Relaxed structures: Pm-3m SrZrO3(110) on P42/mnm TiO2(110)

3 cells of SrZrO3(110) on 4 of TiO2(110), with [1-10] along [001]; the film is strained by +4.5% and +1.0% in the plane and −1.5% along its normal. The learned potential PET-MAD placed the film on the substrate, for up to three pairs of terminations. DFT then relaxed up to 6 Å on each side of the interface, with the rest of the substrate held and the rest of the film rigid, and the same atoms of each slab alone.

The interface (159 O, 21 Sr, 48 Ti and 21 Zr atoms), relaxed in r2SCAN+rVV10:
249
Lattice="5.9148 0 0 0 12.9754 0 0 0 53.76" pbc="T T F"
O 0.01 6.484 7.435
O 2.968 6.484 7.435
O 0.01 12.972 7.435
O 2.968 12.972 7.435
Ti 1.497 0.003 8.497
Ti 4.454 0.003 8.497
Ti 1.497 6.491 8.497
Ti 4.454 6.491 8.497
O 1.484 2.026 8.563
O 4.441 2.026 8.563
O 1.485 4.46 8.569
O 4.442 4.46 8.569
O 1.484 8.514 8.563
O 4.441 8.514 8.563
O 1.485 10.948 8.569
O 4.442 10.948 8.569
Ti 0.004 3.245 8.891
Ti 2.961 3.245 8.891
Ti 0.004 9.732 8.891
Ti 2.961 9.732 8.891
O 0 0.003 9.974
O 2.958 0.003 9.974
O 0 6.491 9.974
O 2.958 6.491 9.974
O 0 3.242 10.688
O 2.957 3.242 10.688
O 0 9.73 10.688
O 2.957 9.73 10.688
Ti 0.012 -0.001 11.826
Ti 2.969 -0.001 11.826
Ti 0.012 6.487 11.826
Ti 2.969 6.487 11.826
O 1.478 1.298 11.935
O 4.436 1.298 11.935
O 1.478 5.187 11.934
O 4.435 5.187 11.934
O 1.478 7.786 11.935
O 4.436 7.786 11.935
O 1.478 11.675 11.934
O 4.435 11.675 11.934
Ti 1.478 3.243 12.046
Ti 4.436 3.243 12.046
Ti 1.478 9.731 12.046
Ti 4.436 9.731 12.046
O 0 3.244 13.222
O 2.957 3.244 13.222
O 0 9.732 13.222
O 2.957 9.732 13.222
O 0 0 13.926
O 2.957 0 13.926
O 0 6.488 13.926
O 2.957 6.488 13.926
Ti 1.479 0 15.196
Ti 4.436 0 15.196
O 1.479 1.974 15.196
O 4.436 1.974 15.196
Ti 0 3.244 15.196
Ti 2.957 3.244 15.196
O 1.479 4.514 15.196
O 4.436 4.514 15.196
Ti 1.479 6.488 15.196
Ti 4.436 6.488 15.196
O 1.479 8.462 15.196
O 4.436 8.462 15.196
Ti 0 9.732 15.196
Ti 2.957 9.732 15.196
O 1.479 11.001 15.196
O 4.436 11.001 15.196
O 0 0 16.466
O 2.957 0 16.466
O 0 6.488 16.466
O 2.957 6.488 16.466
O 0 3.244 17.17
O 2.957 3.244 17.17
O 0 9.732 17.17
O 2.957 9.732 17.17
Ti 0 0 18.44
Ti 2.957 0 18.44
O 1.479 1.27 18.44
O 4.436 1.27 18.44
Ti 1.479 3.244 18.44
Ti 4.436 3.244 18.44
O 1.479 5.218 18.44
O 4.436 5.218 18.44
Ti 0 6.488 18.44
Ti 2.957 6.488 18.44
O 1.479 7.758 18.44
O 4.436 7.758 18.44
Ti 1.479 9.732 18.44
Ti 4.436 9.732 18.44
O 1.479 11.705 18.44
O 4.436 11.705 18.44
O 0 3.244 19.71
O 2.957 3.244 19.71
O 0 9.732 19.71
O 2.957 9.732 19.71
O 0 0 20.414
O 2.957 0 20.414
O 0 6.488 20.414
O 2.957 6.488 20.414
Ti 1.505 0.003 21.641
Ti 1.44 6.501 21.571
O 1.468 1.992 21.718
O 4.445 1.989 21.717
Ti 5.903 3.24 21.707
Ti 2.954 3.26 21.694
O 1.49 4.519 21.709
O 4.426 4.516 21.7
O 1.476 8.444 21.699
O 4.432 8.453 21.708
Ti 2.921 9.742 21.711
Ti 5.884 9.741 21.713
O 1.462 10.99 21.673
O 4.439 10.989 21.691
Ti 4.341 12.971 21.723
Ti 4.299 6.507 21.762
O 5.914 6.456 22.921
O 2.941 12.965 22.887
O 5.911 12.959 22.938
O 2.97 6.491 22.999
O 2.991 3.224 23.73
O 5.899 3.299 23.73
O 0.008 9.74 23.691
O 2.923 9.797 23.654
Ti 0.018 0.04 24.72
Ti 0.016 6.456 24.695
Ti 4.355 9.901 24.888
O 1.413 1.27 25.015
Ti 4.331 3.148 25.04
Ti 1.408 3.288 24.972
O 4.518 7.735 25.037
O 1.468 5.259 25.086
Ti 1.395 9.695 25.097
O 4.444 11.764 25.072
O 4.491 1.245 25.211
O 4.546 5.24 25.242
Ti 3.028 6.554 25.247
O 1.394 7.706 25.157
O 1.347 11.769 25.297
Ti 2.881 0.005 25.766
O 2.96 9.577 26.124
O 2.967 3.416 26.279
O 0.005 9.814 26.325
O 0.119 3.139 26.389
O 2.794 1.204 27.12
O 3.068 6.609 27.063
O 3.053 11.78 27.206
Zr 1.446 2.419 28.055
Sr 4.518 4.546 28.054
Sr 4.336 8.899 28.09
Zr 1.419 11.062 28.156
Zr 1.467 6.731 28.361
O 0.935 0.109 28.479
Sr 4.461 0.228 28.526
O 1.312 4.61 28.468
O 1.525 8.81 28.542
O 5.392 6.75 29.093
O 5.463 10.879 29.238
O 5.637 2.438 29.294
O 2.727 2.405 29.642
O 2.571 11.085 29.802
O 2.553 6.637 29.933
Sr 1.554 0.228 30.985
O 4.401 0.22 31.032
Zr 4.426 2.425 30.958
Sr 1.611 4.446 30.998
O 4.39 4.554 31.003
Zr 4.41 6.709 30.97
O 4.312 8.85 31.029
Zr 4.401 10.994 30.968
Sr 1.627 8.948 31.054
O 2.931 2.38 32.399
O 5.889 2.38 32.399
O 2.931 6.705 32.399
O 5.889 6.705 32.399
O 2.931 11.03 32.399
O 5.889 11.03 32.399
O 1.453 0.217 33.841
Sr 4.41 0.217 33.841
Zr 1.453 2.38 33.841
O 1.453 4.542 33.841
Sr 4.41 4.542 33.841
Zr 1.453 6.705 33.841
O 1.453 8.867 33.841
Sr 4.41 8.867 33.841
Zr 1.453 11.03 33.841
O 2.931 2.38 35.282
O 5.889 2.38 35.282
O 2.931 6.705 35.282
O 5.889 6.705 35.282
O 2.931 11.03 35.282
O 5.889 11.03 35.282
Sr 1.453 0.217 36.724
O 4.41 0.217 36.724
Zr 4.41 2.38 36.724
Sr 1.453 4.542 36.724
O 4.41 4.542 36.724
Zr 4.41 6.705 36.724
Sr 1.453 8.867 36.724
O 4.41 8.867 36.724
Zr 4.41 11.03 36.724
O 2.931 2.38 38.166
O 5.889 2.38 38.166
O 2.931 6.705 38.166
O 5.889 6.705 38.166
O 2.931 11.03 38.166
O 5.889 11.03 38.166
O 1.453 0.217 39.608
Sr 4.41 0.217 39.608
Zr 1.453 2.38 39.608
O 1.453 4.542 39.608
Sr 4.41 4.542 39.608
Zr 1.453 6.705 39.608
O 1.453 8.867 39.608
Sr 4.41 8.867 39.608
Zr 1.453 11.03 39.608
O 2.931 2.38 41.049
O 5.889 2.38 41.049
O 2.931 6.705 41.049
O 5.889 6.705 41.049
O 2.931 11.03 41.049
O 5.889 11.03 41.049
Sr 1.619 0.22 42.374
Sr 1.619 4.545 42.374
Sr 1.619 8.87 42.374
O 4.322 0.219 42.499
Zr 4.425 2.384 42.528
O 4.322 4.544 42.499
Zr 4.425 6.709 42.528
O 4.322 8.869 42.499
Zr 4.425 11.034 42.528
O 2.503 2.38 43.536
O 2.503 6.705 43.536
O 2.503 11.03 43.536
O 5.444 2.381 44.278
O 5.444 6.706 44.278
O 5.444 11.031 44.278
O 1.254 0.219 45.249
O 1.254 4.544 45.249
O 1.254 8.869 45.249
Zr 1.587 2.382 45.251
Zr 1.587 6.707 45.251
Zr 1.587 11.032 45.251
Sr 4.397 0.223 45.352
Sr 4.397 4.548 45.352
Sr 4.397 8.873 45.352
O 3.225 2.379 46.245
O 3.225 6.704 46.245
O 3.225 11.029 46.245

The strained slab of Pm-3m SrZrO3(110) alone (63 O, 21 Sr and 21 Zr atoms), relaxed in r2SCAN+rVV10:
105
Lattice="5.9148 0 0 0 12.9754 0 0 0 33.6" pbc="T T F"
O 3.171 2.389 7.274
O 3.171 6.715 7.274
O 3.171 11.04 7.274
Sr 4.36 0.229 8.174
Sr 4.36 4.554 8.174
Sr 4.36 8.879 8.174
O 1.215 0.227 8.296
Zr 1.544 2.39 8.28
O 1.215 4.552 8.296
Zr 1.544 6.715 8.28
O 1.215 8.877 8.296
Zr 1.544 11.041 8.28
O 5.41 2.389 9.249
O 5.41 6.715 9.249
O 5.41 11.04 9.248
O 2.476 2.39 9.985
O 2.476 6.715 9.985
O 2.476 11.04 9.985
O 4.296 0.227 11.02
Zr 4.391 2.391 11.001
O 4.296 4.552 11.02
Zr 4.391 6.716 11.001
O 4.296 8.877 11.02
Zr 4.391 11.041 11.001
Sr 1.58 0.228 11.149
Sr 1.58 4.553 11.149
Sr 1.58 8.878 11.149
O 2.896 2.389 12.475
O 5.853 2.389 12.475
O 2.896 6.714 12.475
O 5.853 6.714 12.475
O 2.896 11.039 12.475
O 5.853 11.039 12.475
O 1.417 0.227 13.917
Sr 4.374 0.227 13.917
Zr 1.417 2.389 13.917
O 1.417 4.552 13.917
Sr 4.374 4.552 13.917
Zr 1.417 6.714 13.917
O 1.417 8.877 13.917
Sr 4.374 8.877 13.917
Zr 1.417 11.039 13.917
O 2.896 2.389 15.358
O 5.853 2.389 15.358
O 2.896 6.714 15.358
O 5.853 6.714 15.358
O 2.896 11.039 15.358
O 5.853 11.039 15.358
Sr 1.417 0.227 16.8
O 4.374 0.227 16.8
Zr 4.374 2.389 16.8
Sr 1.417 4.552 16.8
O 4.374 4.552 16.8
Zr 4.374 6.714 16.8
Sr 1.417 8.877 16.8
O 4.374 8.877 16.8
Zr 4.374 11.039 16.8
O 2.896 2.389 18.242
O 5.853 2.389 18.242
O 2.896 6.714 18.242
O 5.853 6.714 18.242
O 2.896 11.039 18.242
O 5.853 11.039 18.242
O 1.417 0.227 19.683
Sr 4.374 0.227 19.683
Zr 1.417 2.389 19.683
O 1.417 4.552 19.683
Sr 4.374 4.552 19.683
Zr 1.417 6.714 19.683
O 1.417 8.877 19.683
Sr 4.374 8.877 19.683
Zr 1.417 11.039 19.683
O 2.896 2.389 21.125
O 5.853 2.389 21.125
O 2.896 6.714 21.125
O 5.853 6.714 21.125
O 2.896 11.039 21.125
O 5.853 11.039 21.125
Sr 1.584 0.229 22.45
Sr 1.584 4.554 22.45
Sr 1.584 8.879 22.45
O 4.287 0.228 22.575
Zr 4.389 2.393 22.605
O 4.287 4.553 22.575
Zr 4.389 6.718 22.605
O 4.287 8.878 22.575
Zr 4.389 11.043 22.605
O 2.467 2.389 23.612
O 2.467 6.714 23.612
O 2.467 11.039 23.612
O 5.409 2.39 24.354
O 5.409 6.715 24.354
O 5.409 11.04 24.354
O 1.218 0.228 25.325
Zr 1.551 2.391 25.327
O 1.218 4.553 25.325
Zr 1.551 6.716 25.327
O 1.218 8.879 25.325
Zr 1.551 11.041 25.327
Sr 4.362 0.233 25.428
Sr 4.362 4.558 25.428
Sr 4.362 8.883 25.428
O 3.19 2.388 26.321
O 3.19 6.713 26.321
O 3.19 11.038 26.321
